Relaxed structures: Fm-3m KF(100) on P21 HfZrO4(001) [ferroelectric hafnia (100)]

2 cells of KF(100) on 1 of HfZrO4(001), with [010] along [100]; the film is strained by −4.1% and −4.5% in the plane and +1.6% along its normal. The learned potential PET-MAD placed the film on the substrate, for up to three pairs of terminations. DFT then relaxed up to 6 Å on each side of the interface, with the rest of the substrate held and the rest of the film rigid, and the same atoms of each slab alone.

The interface (14 F, 8 Hf, 14 K, 32 O and 8 Zr atoms), relaxed in r2SCAN+rVV10:
76
Lattice="5.0394 0 0 0 5.0603 0 0 0 53.76" pbc="T T F"
O 5.006 1.251 7.371
O 2.551 3.938 7.545
Zr 3.819 2.526 8.328
Zr 1.22 0.051 8.479
O 2.286 1.614 9.181
O 4.958 3.786 9.452
O 4.916 1.265 9.975
O 2.312 4.186 10.299
Hf 1.201 2.529 10.906
Hf 3.86 0.02 11.224
O 2.828 1.747 11.8
O 0.189 3.791 12.209
O 0.182 1.266 12.526
O 2.894 4.362 13.012
Zr 3.859 2.51 13.543
Zr 1.175 5.04 13.873
O 2.14 1.832 14.403
O 4.842 3.784 14.946
O 4.833 1.252 15.116
O 2.173 4.335 15.641
Hf 1.164 2.516 16.163
Hf 3.871 5.046 16.499
O 2.862 1.805 17.021
O 0.202 3.782 17.546
O 0.193 1.254 17.716
O 2.895 4.362 18.259
Zr 3.86 2.51 18.79
Zr 1.176 5.04 19.12
O 2.141 1.832 19.65
O 4.843 3.784 20.193
O 4.834 1.252 20.363
O 2.174 4.335 20.888
Hf 1.165 2.516 21.41
Hf 3.872 5.046 21.746
O 2.863 1.805 22.268
O 0.19 3.793 22.727
O 0.17 1.246 23.08
O 2.868 4.309 23.504
Zr 3.839 2.543 24.063
Zr 1.209 5.035 24.397
O 2.241 1.707 24.964
O 0.01 3.651 25.269
O 4.931 1.103 26.004
O 2.405 4.162 26.203
Hf 1.23 2.561 26.716
Hf 3.8 5.057 27.252
O 2.484 1.476 27.782
O 0.038 3.609 27.909
F 3.763 0.048 29.424
K 3.762 2.558 30.074
K 1.249 5.059 30.073
F 1.248 2.522 30.574
F 1.243 0.017 32.913
F 3.762 2.56 32.938
K 3.763 0.029 32.951
K 1.242 2.549 33.034
K 1.246 0.026 35.651
F 3.765 0.026 35.651
F 1.246 2.556 35.651
K 3.765 2.556 35.651
F 1.246 0.026 38.333
K 3.765 0.026 38.333
K 1.246 2.556 38.333
F 3.765 2.556 38.333
K 1.246 0.026 41.014
F 3.765 0.026 41.014
F 1.246 2.556 41.014
K 3.765 2.556 41.014
F 1.254 0.033 43.705
K 3.773 0.033 43.701
K 1.254 2.563 43.701
F 3.773 2.563 43.705
K 1.245 0.025 46.39
F 3.764 0.025 46.368
F 1.244 2.555 46.368
K 3.764 2.556 46.39

The strained slab of Fm-3m KF(100) alone (14 F and 14 K atoms), relaxed in r2SCAN+rVV10:
28
Lattice="5.0394 0 0 0 5.0603 0 0 0 30.24" pbc="T T F"
K 1.243 0.029 7.062
F 3.761 0.03 7.086
F 1.242 2.559 7.083
K 3.762 2.561 7.055
F 1.244 0.03 9.759
K 3.765 0.031 9.762
K 1.245 2.559 9.764
F 3.763 2.562 9.756
K 1.248 0.031 12.447
F 3.768 0.031 12.447
F 1.248 2.561 12.447
K 3.768 2.561 12.447
F 1.248 0.031 15.128
K 3.768 0.031 15.128
K 1.248 2.561 15.128
F 3.768 2.561 15.128
K 1.248 0.031 17.81
F 3.768 0.031 17.81
F 1.248 2.561 17.81
K 3.768 2.561 17.81
F 1.256 0.038 20.5
K 3.776 0.037 20.496
K 1.256 2.568 20.496
F 3.776 2.568 20.5
K 1.247 0.03 23.185
F 3.766 0.03 23.163
F 1.247 2.56 23.163
K 3.767 2.561 23.185

The interface (14 F, 8 Hf, 14 K, 32 O and 8 Zr atoms), relaxed in r2SCAN+rVV10:
76
Lattice="5.0394 0 0 0 5.0603 0 0 0 53.76" pbc="T T F"
O 0.007 1.216 7.37
O 2.485 3.902 7.56
Hf 1.207 2.496 8.3
Hf 3.809 0.032 8.482
O 2.71 1.572 9.166
O 0.101 3.769 9.408
O 0.096 1.246 9.954
O 2.776 4.206 10.295
Zr 3.832 2.51 10.91
Zr 1.189 0.005 11.202
O 2.172 1.769 11.791
O 4.861 3.786 12.225
O 4.843 1.26 12.529
O 2.172 4.335 13.008
Hf 1.163 2.516 13.53
Hf 3.87 5.046 13.865
O 2.861 1.805 14.387
O 0.201 3.782 14.913
O 0.192 1.254 15.082
O 2.894 4.362 15.625
Zr 3.859 2.51 16.156
Zr 1.175 5.04 16.486
O 2.14 1.832 17.016
O 4.842 3.784 17.559
O 4.833 1.252 17.729
O 2.173 4.335 18.255
Hf 1.164 2.516 18.776
Hf 3.871 5.046 19.112
O 2.862 1.805 19.634
O 0.202 3.782 20.16
O 0.193 1.254 20.329
O 2.895 4.362 20.872
Zr 3.86 2.51 21.402
Zr 1.176 5.04 21.733
O 2.141 1.832 22.263
O 4.855 3.791 22.738
O 4.858 1.24 23.107
O 2.203 4.287 23.488
Hf 1.192 2.559 24.033
Hf 3.837 5.029 24.416
O 2.744 1.678 24.932
O 0.034 3.653 25.295
O 0.029 1.071 25.984
O 2.66 4.183 26.152
Zr 3.749 2.524 26.717
Zr 1.181 4.979 27.201
O 2.396 1.511 27.739
O 4.9 3.603 27.938
F 1.346 4.977 29.412
K 1.284 2.444 30.067
K 3.825 4.925 30.107
F 3.802 2.38 30.573
F 1.294 2.443 32.939
F 3.822 4.952 32.919
K 3.814 2.424 33.039
K 1.302 4.972 32.951
K 1.301 2.436 35.655
F 3.82 2.436 35.655
F 1.301 4.966 35.655
K 3.82 4.966 35.655
F 1.301 2.436 38.336
K 3.82 2.436 38.336
K 1.301 4.966 38.336
F 3.82 4.966 38.336
K 1.301 2.436 41.018
F 3.82 2.436 41.018
F 1.301 4.966 41.018
K 3.82 4.966 41.018
F 1.309 2.443 43.708
K 3.828 2.442 43.704
K 1.309 4.973 43.704
F 3.828 4.973 43.708
K 1.3 2.435 46.394
F 3.819 2.435 46.371
F 1.299 4.965 46.371
K 3.819 4.965 46.394
